Relaxed structures: TiZr on amorphous SiO2

The learned potential PET-MAD made the oxide and the electrode by melting and quenching. DFT then relaxed the atoms toward forces of 0.1 eV/Å.

A periodic stack of oxide and electrode (O68Si34Ti30Zr29), relaxed in r2SCAN:
161
Lattice="10.5 0 0 0 10.5 0 0 0 25.7891" pbc="T T T"
O 1.431 3.666 0.069
Si 1.863 7.836 0.145
O 6.054 8.52 0.083
O 3.89 2.709 0.226
O 1.438 6.267 0.248
O 8.593 9.383 0.169
Si 4.592 9.159 0.432
O 8.094 3.598 0.451
Si 7.446 8.525 0.907
O 6.255 1.782 1.022
Si 2.577 3.133 1.054
O 8.023 7.005 1.172
O 1.498 8.649 1.502
Si 7.6 2.499 1.573
O 1.982 1.85 1.83
O 8.7 1.353 1.953
O 4.477 9.247 2.057
O 2.941 4.272 2.16
O 7.069 9.027 2.412
Si 8.313 6.492 2.654
O 9.23 5.115 2.91
O 7.201 3.177 3.025
Si 1.277 9.181 3.032
O 10.239 9.775 2.957
Si 9.454 0.671 3.241
Si 5.636 9.326 3.168
Si 1.669 1.589 3.4
O 2.1 0.01 3.589
O 6.992 6.295 3.603
O 9.37 7.353 3.609
O 0.089 1.721 3.733
Si 3.266 4.071 3.74
O 5.843 0.312 3.795
O 4.752 3.453 3.85
O 1.751 7.935 3.992
Si 9.826 5.898 4.244
O 2.361 2.797 4.257
Si 6.251 3.276 4.318
O 5.306 8.389 4.429
O 8.407 0.443 4.458
O 3.201 5.537 4.466
O 0.774 5.633 4.758
Si 6.902 0.513 5.012
Si 2.06 6.638 4.962
Si 7.171 5.959 5.196
O 6.537 2.066 5.43
O 6.522 4.489 5.384
O 8.786 5.697 5.519
Si 5.535 8.466 6.101
O 6.65 7.114 6.187
O 6.665 9.858 6.154
O 2.157 7.057 6.508
Zr 6.911 3.146 7.595
Ti 9.146 5.408 7.652
Zr 1.119 0.279 7.809
Zr 3.731 7.549 8.015
Zr 8.711 9.404 7.958
Ti 9.931 2.756 8.249
Ti 0.881 8.01 8.243
Ti 6.926 6.568 8.394
Zr 5.684 10.243 8.702
Zr 1.356 4.931 8.766
Ti 2.643 1.979 9.325
Ti 8.205 1.238 9.556
Zr 4.734 5.064 9.81
Ti 9.322 7.108 9.755
Ti 2.885 9.656 9.842
Ti 5.503 2.26 10.042
Zr 7.957 4.165 10.075
Ti 0.04 10.052 10.193
Ti 5.299 7.875 10.39
Ti 2.221 6.967 10.579
Ti 0.169 2.433 10.854
Ti 2.504 3.96 11.253
Zr 7.883 9.138 11.251
Ti 10.466 5.161 11.41
Zr 5.047 10.398 11.72
Ti 10.472 8.126 12.147
Zr 2.307 1.092 12.228
Ti 7.379 1.316 12.197
Zr 7.442 6.059 12.211
Zr 5.259 3.316 12.428
Ti 9.985 0.566 12.793
Ti 8.739 3.381 12.793
Ti 3.952 5.727 12.866
Zr 2.759 8.769 13.072
Ti 5.677 7.847 13.324
Ti 1.063 3.321 13.623
Zr 1.147 6.252 13.889
Ti 7.831 10.19 14.242
Ti 6.186 5.427 14.885
Zr 4.816 10.398 14.876
Zr 8.232 7.625 15.041
Zr 6.838 2.431 15.13
Zr 3.798 3.537 15.097
Zr 9.169 4.67 15.107
Zr 0.274 9.289 15.088
Ti 2.055 1.092 15.261
Zr 3.728 6.73 15.442
Ti 9.713 1.705 15.491
Ti 0.14 6.623 16.595
Zr 1.226 3.508 16.652
Zr 5.806 8.333 16.943
Zr 2.676 9.05 16.893
Zr 7.613 0.285 17.258
Ti 3.705 1.387 17.327
Ti 8.696 3.042 17.45
Zr 5.566 4.164 17.471
Zr 7.871 6.013 17.493
Ti 9.543 8.647 17.726
Zr 0.691 0.548 17.763
O 4.114 8.717 18.409
O 0.475 9.143 19.148
O 7.39 0.725 19.527
O 4.542 4.831 19.895
Si 8.007 9.555 19.875
Si 2.512 1.251 19.975
O 2.682 2.924 19.985
Si 4.497 8.87 19.956
O 5.195 10.347 20.127
O 5.324 2.467 20.185
O 5.231 7.418 20.213
O 0.967 0.807 20.45
Si 6.157 1.115 20.524
Si 4.064 3.423 20.642
Si 0.268 9.819 20.611
Si 4.909 6.041 20.949
O 9.211 10.074 20.873
O 3.363 8.956 21.121
O 7.012 8.979 21.124
O 3.341 1.008 21.464
O 6.13 5.447 21.892
O 3.59 6.207 21.91
O 0.745 8.998 21.942
O 6.822 1.388 22.005
O 3.819 3.686 22.23
Si 3.618 10.118 22.258
Si 6.495 8.918 22.652
O 5.142 9.869 22.844
Si 3.455 5.052 23.06
O 5.984 7.515 23.256
Si 7.122 1.958 23.5
O 8.036 3.304 23.54
Si 6.097 5.928 23.474
O 7.833 9.194 23.503
Si 1.02 9.426 23.478
O 2.514 10.076 23.458
O 1.991 5.071 23.743
O 10.257 10.315 24.016
O 4.694 5.34 24.099
O 5.695 2.155 24.251
O 7.341 5.538 24.441
O 7.981 1.005 24.49
Si 8.724 10.085 24.485
O 1.072 8.248 24.582
O 9.927 4.883 24.743
Si 8.387 4.319 24.775
Si 1.031 5.011 25.069
O 4.526 0.17 25.647
Si 5.091 1.692 25.681
O 3.446 8.158 25.684

A periodic stack of oxide and electrode (O68Si34Ti30Zr29), relaxed in r2SCAN:
161
Lattice="10.5 0 0 0 10.5 0 0 0 26.6582" pbc="T T T"
O 1.118 6.143 0.162
O 2.68 4.016 0.543
O 5.447 9.429 0.79
O 10.153 8.142 1.12
Si 6.778 8.599 1.069
O 8.046 9.601 1.217
Si 4.247 10.395 1.205
Si 0.487 6.802 1.504
O 3.065 9.44 1.774
Si 9.481 9.389 1.931
O 10.279 0.304 1.967
O 4.925 1.037 2.116
O 1.851 1.948 2.087
Si 2.615 3.408 2.067
O 10.086 5.646 2.244
O 1.621 7.326 2.524
O 6.651 7.765 2.464
Si 0.444 1.521 2.804
O 10.086 2.924 2.867
O 4.015 3.259 2.853
Si 2.885 8.246 2.874
O 1.734 4.414 2.969
O 4.159 7.237 3.006
Si 0.138 4.438 3.206
Si 4.824 1.963 3.432
O 9.321 8.922 3.461
Si 5.509 7.918 3.628
O 5.076 9.469 3.864
O 6.224 2.503 4.056
O 0.674 0.993 4.338
O 2.658 9.028 4.282
O 4.053 1.123 4.598
O 7.83 4.505 4.784
O 10.374 4.808 4.754
Si 9.048 8.6 4.998
Si 3.836 10.008 4.973
O 5.941 7.367 5.103
O 9.054 6.998 5.233
Si 7.128 3.102 5.266
Si 9.033 5.385 5.457
O 7.63 9.203 5.484
Si 0.884 0.19 5.712
O 8.2 1.996 5.85
O 10.316 9.375 5.798
O 2.474 10.496 6.099
Si 6.302 8.527 6.282
O 4.773 9.418 6.28
O 6.273 3.475 6.614
O 0.445 0.882 7.146
O 8.99 5.131 7.068
Si 8.065 1.257 7.426
Zr 5.416 1.929 7.865
Ti 9.981 9.664 7.986
Ti 7.67 3.946 8.14
Zr 2.331 0.426 8.337
Ti 4.639 9.137 8.379
Zr 9.565 6.435 8.716
Ti 1.474 8.142 8.949
Zr 7.332 9.584 8.899
Zr 10.43 2.088 9.114
Zr 6.578 6.63 9.344
Ti 3.053 3.037 9.488
Zr 7.608 1.833 10.108
Ti 4.728 0.813 10.188
Zr 3.666 6.077 10.212
Ti 5.627 3.66 10.482
Ti 0.944 4.347 10.591
Zr 10.417 9.934 10.916
Zr 3.044 8.929 10.986
Zr 8.524 4.647 11.116
Ti 5.728 8.72 11.156
Ti 1.934 1.585 11.314
Ti 0.934 6.91 11.273
Zr 8.47 7.726 11.419
Ti 9.946 2.16 12.17
Ti 5.886 5.902 12.214
Zr 3.455 4.03 12.382
Zr 7.523 0.146 12.576
Zr 4.597 1.132 12.962
Ti 6.76 3.184 13.113
Zr 0.451 4.868 13.466
Zr 3.12 6.916 13.476
Ti 0.199 7.818 13.621
Zr 2.134 9.908 13.561
Ti 5.183 8.915 14.045
Ti 8.133 5.353 14.362
Zr 9.976 10.437 14.41
Zr 1.834 2.339 14.562
Zr 7.917 8.211 14.623
Zr 9.169 2.593 14.856
Ti 5.615 5.975 15.011
Ti 4.729 3.349 15.07
Ti 6.423 1.01 15.235
Ti 2.655 5.074 15.838
Ti 3.899 0.077 15.958
Ti 10.324 6.167 16.016
Ti 1.745 8.367 15.982
Ti 4.081 7.473 16.416
Zr 7.216 3.679 16.632
Ti 6.217 9.196 16.687
Ti 7.499 6.497 16.839
Ti 8.512 0.57 16.887
Zr 1.192 0.539 17.053
Zr 0.428 3.57 17.201
Zr 9.748 8.644 17.201
Ti 3.228 2.564 17.298
Zr 4.867 5.18 17.955
Zr 5.621 1.135 18.094
Zr 1.915 6.508 18.11
Ti 3.64 9.293 18.322
O 10.462 3.391 19.376
O 5.088 10.097 19.651
Si 3.416 2.587 20.005
O 8.113 4.553 20.126
O 5.63 5.946 20.134
O 10.141 8.512 20.423
O 10.385 0.803 20.538
Si 9.681 4.386 20.459
O 3.949 4.093 20.588
Si 0.421 2.329 20.675
O 10.344 5.851 20.75
Si 7.105 5.615 20.829
O 1.98 2.424 20.899
O 4.358 1.64 21.012
O 7.987 6.945 21.076
Si 4.823 0.106 21.183
Si 9.594 7.208 21.263
Si 10.327 9.893 21.339
Si 4.839 5.099 21.428
O 10.023 3.321 21.649
O 3.7 9.566 21.762
O 6.346 4.835 22.068
O 1.151 9.691 22.244
O 8.962 9.845 22.245
O 6.024 0.19 22.309
O 3.948 5.805 22.539
O 9.832 7.528 22.852
Si 2.581 9.293 22.899
O 2.608 7.759 23.424
Si 8.912 8.746 23.481
O 10.307 1.692 23.678
O 7.523 7.997 23.817
Si 6.122 0.528 23.909
Si 3.614 6.587 23.926
O 2.895 10.162 24.201
O 7.617 1.115 24.312
O 4.842 1.464 24.346
O 5.015 7.178 24.516
Si 9.212 0.865 24.646
O 9.405 9.719 24.7
O 5.868 9.667 24.757
O 2.185 1.983 24.941
Si 6.293 8.112 24.886
Si 3.427 0.946 25.012
Si 0.611 2.361 24.999
O 2.888 5.58 24.98
O 0.736 3.955 25.352
O 9.962 1.587 25.957
Si 1.871 4.911 26.081
O 6.884 7.719 26.351
O 3.648 0.611 26.555

A periodic stack of oxide and electrode (O68Si34Ti30Zr29), relaxed in r2SCAN:
161
Lattice="10.5 0 0 0 10.5 0 0 0 26.5785" pbc="T T T"
Si 1.358 9.123 0.149
O 1.186 5.141 0.397
Si 0.103 6.361 0.471
O 0.938 7.707 0.761
O 3.687 4.28 0.878
Si 3.856 2.651 1.025
O 5.661 8.06 0.992
O 1.604 10.18 1.338
Si 1.173 1.241 1.37
O 9.455 6.265 1.6
O 2.466 2.139 1.672
O 5.078 2.09 1.918
O 6.415 10.239 2.233
Si 6.135 8.644 2.449
O 0.04 1.433 2.489
O 7.492 7.789 2.775
Si 8.683 6.713 2.95
Si 5.823 1.082 2.955
O 8.144 5.297 3.571
O 7.031 1.89 3.65
O 5.051 8.548 3.681
Si 10.468 1.879 4.034
O 10.12 3.479 4.012
O 9.769 7.328 3.996
O 4.884 0.581 4.165
Si 8.932 4.371 4.633
O 1.468 5.973 4.632
O 9.235 1.166 4.805
O 1.349 1.508 4.75
Si 4.482 9.635 4.819
O 2.868 9.799 4.99
Si 7.771 1.797 5.089
Si 0.098 6.628 5.202
O 3.601 4.386 5.431
O 7.947 3.411 5.505
O 9.569 5.401 5.741
Si 2.648 5.626 5.715
Si 2.079 0.496 5.799
O 7.023 1.085 6.298
O 3.267 6.997 6.308
O 5.094 9.35 6.322
O 0.38 7.538 6.478
O 3.21 1.414 6.583
O 1.069 10.398 6.882
O 1.818 5.048 7.073
Zr 3.43 3.389 7.262
Ti 4.596 7.698 7.668
Zr 8.247 4.911 7.787
Zr 6.847 9.812 7.785
Zr 6.538 2.403 7.993
Ti 1.887 6.96 8.025
Zr 9.541 7.989 8.029
Zr 4.057 0.376 8.336
Si 5.532 4.846 8.48
Ti 0.974 4.47 8.784
Ti 0.926 10.215 8.766
Zr 9.241 2.484 9.472
Si 3.013 8.675 9.457
Zr 6.928 7.043 9.584
Ti 3.903 6.254 9.878
Ti 1.465 2.113 10.19
Zr 8.679 9.872 10.186
Zr 9.449 5.844 10.297
Ti 5.369 8.857 10.343
Ti 6.127 0.96 10.437
Zr 4.12 3.062 10.358
Ti 0.689 8.101 10.535
Zr 7.06 3.9 10.885
Ti 3.091 0.162 11.081
Zr 1.666 5.208 11.363
Ti 0.38 0.181 12.023
Ti 3.002 7.843 12.013
Zr 9.982 3.272 12.274
Zr 5.57 6.279 12.341
Zr 7.749 8.467 12.603
Ti 8.047 0.962 12.765
Ti 2.359 2.067 12.922
Ti 5.195 10.126 12.866
Ti 8.516 5.752 13.173
Ti 0.526 7.161 13.257
Zr 5.231 2.523 13.447
Zr 3.232 5.048 13.854
Ti 1.981 9.798 13.925
Ti 4.197 7.885 14.31
Zr 8.081 3.256 14.497
Ti 0.364 1.505 14.622
Ti 9.753 9.497 14.587
Ti 6.673 0.6 15.045
Zr 0.489 4.595 15.113
Zr 6.023 5.519 15.401
Zr 6.774 8.437 15.525
Zr 4.065 0.103 15.663
Ti 2.732 2.643 15.66
Ti 9.128 6.792 15.671
Zr 1.603 7.461 15.813
Ti 8.852 1.005 16.491
Zr 5.702 2.632 16.874
Zr 3.022 5.092 16.921
Ti 4.414 7.749 16.923
Zr 0.983 10.341 16.922
Ti 8.431 4.244 16.991
Ti 8.925 8.934 17.399
Ti 0.257 2.691 17.486
Ti 6.312 10.309 17.81
Zr 7.276 6.706 17.899
Zr 10.342 5.913 18.051
O 6.155 1.739 18.815
Si 9.308 0.816 18.861
O 10.374 9.846 19.363
O 10.46 2.226 19.485
O 0.148 7.166 20.14
O 8.325 1.024 20.226
Si 6.717 1.245 20.246
O 0.781 4.619 20.25
O 5.944 10.253 20.288
Si 0.059 8.791 20.593
Si 0.09 3.175 20.771
Si 0.863 6.017 21.1
O 4.094 8.556 21.332
O 2.369 6.523 21.363
O 9.245 8.898 21.503
O 1.441 8.961 21.463
O 6.332 2.021 21.633
Si 5.411 9.448 21.609
O 9.311 3.683 21.682
O 1.043 2.378 21.823
Si 2.698 8.018 21.943
O 6.641 8.495 22.082
O 0.05 5.821 22.481
O 5.014 0.077 22.719
Si 8.139 8.79 22.652
Si 5.62 1.571 23.026
Si 9.672 4.548 23.038
Si 0.853 2.227 23.427
O 4.558 2.702 23.478
O 2.792 7.861 23.546
O 8.077 10.174 23.459
O 8.589 7.654 23.674
O 10.42 1.012 23.919
O 0.144 3.61 23.939
O 8.429 5.099 23.918
O 2.258 1.85 24.094
O 6.511 1.422 24.374
Si 3.474 2.712 24.681
Si 8.48 6.503 24.775
Si 7.481 0.232 24.857
O 2.86 4.17 25.001
Si 3.398 7.825 25.045
O 4.992 7.983 24.964
Si 10.199 0.67 25.487
O 9.843 6.438 25.628
O 7.218 6.846 25.74
O 6.863 9.529 25.73
O 8.633 0.869 25.783
O 0.146 9.64 25.774
O 3.139 6.497 25.914
O 2.721 9.034 25.867
Si 6.196 8.093 26.034
O 4.027 2.087 26.075
Si 2.704 5.026 26.376
O 0.547 1.624 26.492

A periodic stack of oxide and electrode (O68Si34Ti30Zr29), relaxed in r2SCAN:
161
Lattice="10.5 0 0 0 10.5 0 0 0 25.8985" pbc="T T T"
Si 8.755 9.148 0.012
Si 1.72 2.539 0.244
O 3.466 8.917 0.482
Si 7.69 4.409 0.622
O 6.33 5.281 0.668
O 0.366 3.197 0.857
Si 4.793 5.631 1.075
O 2.911 2.53 1.315
O 8.995 5.103 1.288
O 7.531 3.021 1.437
O 8.457 8.83 1.562
O 1.026 5.577 1.744
Si 10.384 4.434 1.778
O 4.666 7.037 1.863
Si 3.63 8.272 1.979
O 4.314 4.512 2.132
O 5.336 2.078 2.339
Si 3.982 2.966 2.444
O 2.205 7.765 2.544
Si 6.812 2.55 2.801
Si 1.093 6.686 2.932
Si 9.292 8.744 2.953
O 4.135 9.402 2.998
O 10.397 9.926 2.952
O 10.128 7.36 3.059
O 10.258 3.947 3.335
O 7.703 1.367 3.504
O 6.676 3.784 3.89
O 1.686 0.99 3.962
O 3.469 2.814 3.964
O 8.309 9.02 4.222
O 1.413 5.797 4.276
Si 0.537 10.432 4.351
O 5.856 8.235 4.524
Si 4.758 9.425 4.489
O 5.402 0.404 4.73
Si 0.526 4.464 4.671
Si 2.401 2.075 4.935
O 8.026 6.615 4.912
Si 8.418 1.329 4.968
O 9.889 0.8 5.122
Si 7.336 8.067 5.154
O 1.387 3.291 5.36
O 0.913 9.275 5.376
O 8.449 2.851 5.487
Si 7.014 3.611 5.481
O 3.715 9.274 5.699
O 10.034 5.029 5.826
Si 5.882 1.028 6.143
O 5.864 2.644 6.106
O 7.498 0.608 6.173
O 2.91 1.271 6.237
Si 8.686 5.926 6.269
O 7.31 4.855 6.454
O 7.192 8.335 6.758
Si 3.332 10.277 7.001
O 5.013 0.404 7.345
Ti 0.641 9.176 7.259
Zr 0.819 6.32 7.556
Zr 8.778 7.724 8.239
Zr 8.74 0.458 8.304
Ti 7.536 5.16 8.6
Zr 5.832 7.881 8.608
Zr 2.622 8.547 9.108
Ti 9.735 3.722 9.456
Zr 4.844 0.135 9.604
Ti 7.182 2.575 9.634
Ti 5.628 5.058 9.866
Zr 1.559 0.973 9.967
Zr 2.841 5.363 10.011
Ti 10.18 9.313 10.105
Zr 0.086 6.448 10.449
Ti 7.323 9.569 10.623
Ti 3.953 2.665 10.734
Ti 7.576 6.851 10.834
Zr 9.222 1.35 11.206
Ti 0.893 3.63 11.463
Zr 4.597 7.691 11.579
Ti 6.212 1.576 11.845
Ti 1.619 8.806 11.77
Zr 8.041 4.067 11.985
Ti 4.912 4.757 12.251
Zr 3.725 0.166 12.611
Ti 2.111 5.798 12.838
Zr 0.852 0.833 13.103
Zr 9.327 8.864 13.083
Ti 9.755 6.005 13.161
Ti 3.037 3.093 13.284
Ti 6.378 9.701 13.304
Zr 6.918 6.712 13.617
Ti 0.198 3.572 13.974
Ti 5.721 2.84 14.192
Zr 8.341 1.343 14.362
Zr 1.582 8.223 14.664
Ti 4.58 8.247 14.684
Zr 4.269 5.255 14.991
Zr 8.083 4.327 15.296
Zr 4.725 0.49 15.691
Ti 9.505 6.967 15.671
Ti 1.603 0.549 15.832
Ti 1.283 5.378 15.763
Ti 7.076 8.848 15.792
Ti 2.699 2.998 15.961
Ti 9.725 9.686 16.233
Zr 10.264 2.48 16.603
Si 3.389 7.086 16.769
Ti 6 6.379 16.973
Zr 5.492 3.323 17.126
Zr 7.561 0.802 17.259
Ti 2.63 9.469 17.334
Ti 5.193 8.887 17.619
Zr 0.802 7.637 17.688
Ti 2.897 4.804 17.904
Zr 8.42 7.763 18.234
Zr 3.24 1.451 18.274
Zr 10.269 5.012 18.396
O 5.892 4.952 18.579
Zr 0.382 0.181 18.753
O 8.389 5.711 19.117
O 1.696 4.442 19.505
Si 7.055 5.001 19.69
O 1.549 1.758 19.825
O 7.45 3.453 20.146
Si 1.208 3.213 20.44
O 10.066 3.591 20.434
Si 8.693 2.949 21.042
O 6.645 5.869 21.035
O 8.641 7.616 21.089
O 0.085 9.774 21.113
O 8.994 1.346 21.155
Si 9.767 8.499 21.848
O 1.627 3.226 22.01
Si 7.518 6.802 22.016
Si 9.78 0.357 22.154
O 8.392 3.376 22.553
O 0.158 7.556 22.806
O 6.689 7.939 22.806
O 8.923 9.61 22.764
O 8.318 5.928 23.111
O 2.522 5.264 23.303
O 0.094 1.006 23.396
Si 1.496 4.015 23.413
Si 8.843 4.486 23.625
O 10.458 4.471 23.689
O 3.313 7.647 23.991
O 4.993 9.671 24.083
Si 6.33 8.686 24.194
Si 0.41 7.813 24.41
O 1.098 9.285 24.464
Si 2.773 6.235 24.56
O 2.041 3.248 24.724
Si 0.449 0.218 24.823
O 8.099 4.104 24.989
Si 4.189 8.559 24.987
O 7.444 9.435 25.038
O 1.289 6.655 25.097
O 5.568 7.661 25.224
O 9.529 7.878 25.247
O 1.492 1.007 25.72
O 3.737 5.628 25.71
O 9.635 10.491 25.723

A periodic stack of oxide and electrode (O68Si34Ti30Zr29), relaxed in r2SCAN:
161
Lattice="10.5 0 0 0 10.5 0 0 0 25.7817" pbc="T T T"
Si 0.687 10.125 0.276
Si 0.96 5.192 0.457
O 1.437 0.972 0.839
Si 0.515 2.319 0.94
O 7.58 8.831 0.993
O 5.002 7.375 1.053
O 1.122 3.776 1.241
O 0.794 8.934 1.359
Si 5.69 4.328 1.483
O 0.542 6.294 1.569
O 4.282 5.05 1.847
O 7.006 5.287 1.861
O 9.864 1.988 2.047
Si 4.196 6.638 2.238
Si 1.171 7.618 2.231
O 2.741 7.304 2.347
Si 7.551 8.89 2.623
O 6.125 3.258 2.669
O 9.003 9.521 3.022
O 6.26 9.773 3.109
Si 7.27 4.335 3.195
O 8.746 3.816 3.457
Si 9.58 2.453 3.574
O 7.405 7.55 3.56
O 4.887 6.854 3.673
O 0.548 7.965 3.694
O 0.877 0.115 3.798
Si 10.325 9.391 3.957
O 2.846 1.833 4.23
O 0.463 2.673 4.349
Si 6.31 6.699 4.431
O 5.427 1.3 4.52
O 8.737 1.4 4.486
O 6.853 5.168 4.504
Si 5.87 10.255 4.618
Si 1.377 1.375 4.742
Si 4.146 2.039 5.177
O 4.75 9.446 5.516
O 9.771 9.58 5.5
O 7.227 10.058 5.485
Si 8.631 0.282 5.646
O 4.41 3.488 5.78
O 6.033 6.985 5.998
O 1.153 0.99 6.302
O 3.709 1.103 6.456
Ti 4.368 7.516 7.045
Si 4.334 10.128 7.086
O 8.864 0.785 7.174
O 5.788 0.425 7.551
Zr 6.652 5.828 7.737
Zr 4.276 3.729 7.825
Zr 0.211 9.945 7.813
Ti 2.313 1.398 7.964
Ti 7.415 0.039 8.526
Zr 1.381 6.618 8.553
Ti 9.434 2.155 8.653
Si 4.838 0.814 9.173
Zr 9.539 4.987 9.248
Zr 8.631 7.784 9.27
Zr 3.142 9.085 9.259
Ti 4.203 6.023 9.441
Ti 5.942 8.036 9.505
Ti 1.689 3.871 9.614
Ti 6.804 2.526 9.922
Zr 0.95 1.071 10.318
Ti 3.788 2.541 10.623
Ti 8.597 0.519 10.839
Zr 6.889 5.437 10.837
Ti 0.288 8.577 10.824
Ti 9.257 3.157 11.388
Zr 5.514 10.289 11.52
Zr 1.952 6.078 11.572
Ti 4.447 7.53 11.733
Ti 9.752 5.923 11.968
Zr 7.924 8.228 12.183
Zr 2.512 9.738 12.464
Zr 1.49 2.979 12.6
Zr 6.795 2.124 12.718
Zr 4.442 4.549 12.694
Ti 10.3 0.25 12.906
Zr 0.222 8.009 13.742
Ti 3.702 1.568 13.813
Zr 7.675 4.87 13.913
Ti 7.78 10.179 14.233
Zr 5.928 7.079 14.287
Zr 9.2 2.419 14.56
Zr 2.986 6.615 14.649
Zr 4.883 9.659 14.597
Zr 0.333 5.004 14.789
Ti 1.078 1.127 15.163
Ti 2.493 3.341 15.249
Ti 2.208 9.347 15.487
Zr 6.24 1.814 15.629
Ti 4.993 4.469 15.588
Ti 8.621 7.132 15.686
Ti 9.704 9.56 15.929
Ti 6.84 9.153 16.64
Zr 3.522 1.109 16.821
Ti 8.06 4.001 16.788
Ti 0.925 7.601 17.021
Zr 6.345 6.277 17.186
Ti 3.76 7.873 17.151
Zr 2.493 5.048 17.268
Si 10.041 5.566 17.331
Zr 8.556 1.114 17.524
Ti 0.311 2.9 17.461
Ti 0.687 10.422 17.881
Zr 5.292 3.304 18.189
Ti 9.101 8.329 18.193
O 2.412 6.823 18.518
O 8.948 2.938 18.681
O 6.977 4.618 18.664
O 1.136 1.712 18.899
O 3.791 1.955 18.902
Si 8.107 3.934 19.658
Si 2.469 1.722 19.821
Si 2.294 6.588 20.14
O 2.576 0.198 20.382
O 8.985 4.989 20.481
O 3.313 5.332 20.515
O 9.213 7.641 20.453
Si 9.64 9.312 20.547
O 7.251 3.016 20.696
O 2.757 8.024 20.709
O 0.861 6.15 20.765
O 2.344 2.872 20.982
Si 9.775 6.249 21.111
Si 2.149 9.424 21.266
O 0.541 9.332 21.446
O 4.804 3.242 21.478
Si 3.358 4.023 21.518
O 8.454 9.852 21.578
Si 6.274 2.667 21.938
O 6.543 1.086 22.289
O 9.502 6.171 22.71
O 2.865 9.614 22.697
Si 7.869 0.229 22.778
O 2.938 4.602 22.983
O 9.034 1.275 23.267
O 6.575 3.484 23.271
O 2.189 7.186 23.597
Si 2.548 8.743 24.005
Si 2.958 5.812 24.065
O 7.604 9.877 24.154
Si 9.168 6.053 24.295
O 4.489 6.211 24.387
O 7.938 5.064 24.67
O 6.381 7.798 24.685
O 1.338 9.51 24.727
Si 7.097 3.687 24.767
O 8.925 7.569 24.85
Si 9.197 1.513 24.857
O 10.409 5.352 25.039
O 3.852 8.707 24.956
O 10.417 2.504 25.215
Si 4.925 7.524 25.232
Si 7.694 8.586 25.162
O 7.867 2.35 25.316
O 2.384 5.404 25.515
O 9.659 0.123 25.657
O 5.801 3.846 25.742
